Relaxed structures: Cmcm MgTi2O5(110) on Pnma SrCO3(101)

1 cell of MgTi2O5(110) on 1 of SrCO3(101), with [1-10] along [010]; the film is strained by +3.1% and −1.8% in the plane and +0.0% along its normal. The learned potential PET-MAD placed the film on the substrate, for up to three pairs of terminations. DFT then relaxed up to 6 Å on each side of the interface, with the rest of the substrate held and the rest of the film rigid, and the same atoms of each slab alone.

The strained slab of Cmcm MgTi2O5(110) alone (12 Mg, 60 O and 24 Ti atoms), relaxed in r2SCAN+rVV10:
96
Lattice="5.1074 0 0 0 10.2787 0 0 0 33.6" pbc="T T F"
O 3.439 5.648 7.059
O 3.438 9.698 7.06
O 2.623 2.533 7.328
Mg 2.496 7.673 7.482
Ti 2.104 0.698 7.724
Ti 2.104 4.37 7.724
O 1.14 6.241 7.723
O 1.139 9.103 7.725
O 0.375 1.082 8.252
O 0.376 3.985 8.254
Ti 4.681 5.781 8.45
Ti 4.681 9.565 8.45
Mg 4.245 2.533 8.796
O 3.968 7.672 8.824
O 3.059 0.684 9.242
O 3.059 4.384 9.242
O 4.916 5.736 10.463
O 4.914 9.611 10.464
O 4.067 2.533 10.843
Mg 3.869 7.673 10.851
Ti 3.326 0.66 11.167
Ti 3.326 4.408 11.166
O 2.543 6.246 11.386
O 2.542 9.1 11.386
O 1.716 1.102 11.794
O 1.718 3.965 11.794
Ti 0.919 5.817 12.022
Ti 0.919 9.531 12.022
Mg 0.407 2.534 12.264
O 0.204 7.673 12.338
O 4.446 0.598 12.672
O 4.45 4.469 12.669
O 1.133 5.743 13.974
O 1.133 9.604 13.973
O 0.267 2.534 14.307
Mg 0.065 7.673 14.381
Ti 4.642 0.662 14.593
Ti 4.643 4.406 14.588
O 3.879 6.233 14.895
O 3.88 9.115 14.894
O 3.016 1.092 15.235
O 3.018 3.975 15.231
Ti 2.254 5.805 15.537
Ti 2.252 9.541 15.536
Mg 1.723 2.534 15.746
O 1.52 7.673 15.82
O 0.654 0.598 16.154
O 0.659 4.469 16.151
O 2.449 5.743 17.456
O 2.449 9.604 17.456
O 1.583 2.534 17.79
Mg 1.381 7.673 17.863
Ti 0.85 0.662 18.075
Ti 0.851 4.406 18.071
O 0.087 6.233 18.377
O 0.088 9.115 18.377
O 4.332 1.092 18.717
O 4.334 3.975 18.713
Ti 3.57 5.805 19.02
Ti 3.568 9.541 19.018
Mg 3.039 2.534 19.228
O 2.836 7.673 19.303
O 1.97 0.598 19.637
O 1.974 4.469 19.634
O 3.764 5.743 20.939
O 3.765 9.604 20.938
O 2.898 2.534 21.272
Mg 2.696 7.673 21.346
Ti 2.166 0.662 21.558
Ti 2.167 4.406 21.553
O 1.381 6.242 21.802
O 1.382 9.102 21.802
O 0.549 1.102 22.193
O 0.55 3.963 22.189
Ti 4.877 5.796 22.443
Ti 4.875 9.546 22.442
Mg 4.334 2.533 22.739
O 4.13 7.675 22.768
O 3.294 0.579 23.13
O 3.297 4.489 23.128
O 0.041 5.82 24.359
O 0.041 9.528 24.36
O 4.241 2.534 24.769
Mg 3.957 7.675 24.819
Ti 3.532 0.642 25.144
Ti 3.532 4.425 25.142
O 2.726 6.223 25.365
O 2.726 9.125 25.367
O 1.963 1.106 25.858
O 1.965 3.96 25.856
Ti 0.996 5.833 25.879
Ti 0.994 9.517 25.88
Mg 0.605 2.535 26.116
O 0.484 7.675 26.283
O 4.77 0.521 26.544
O 4.773 4.548 26.54
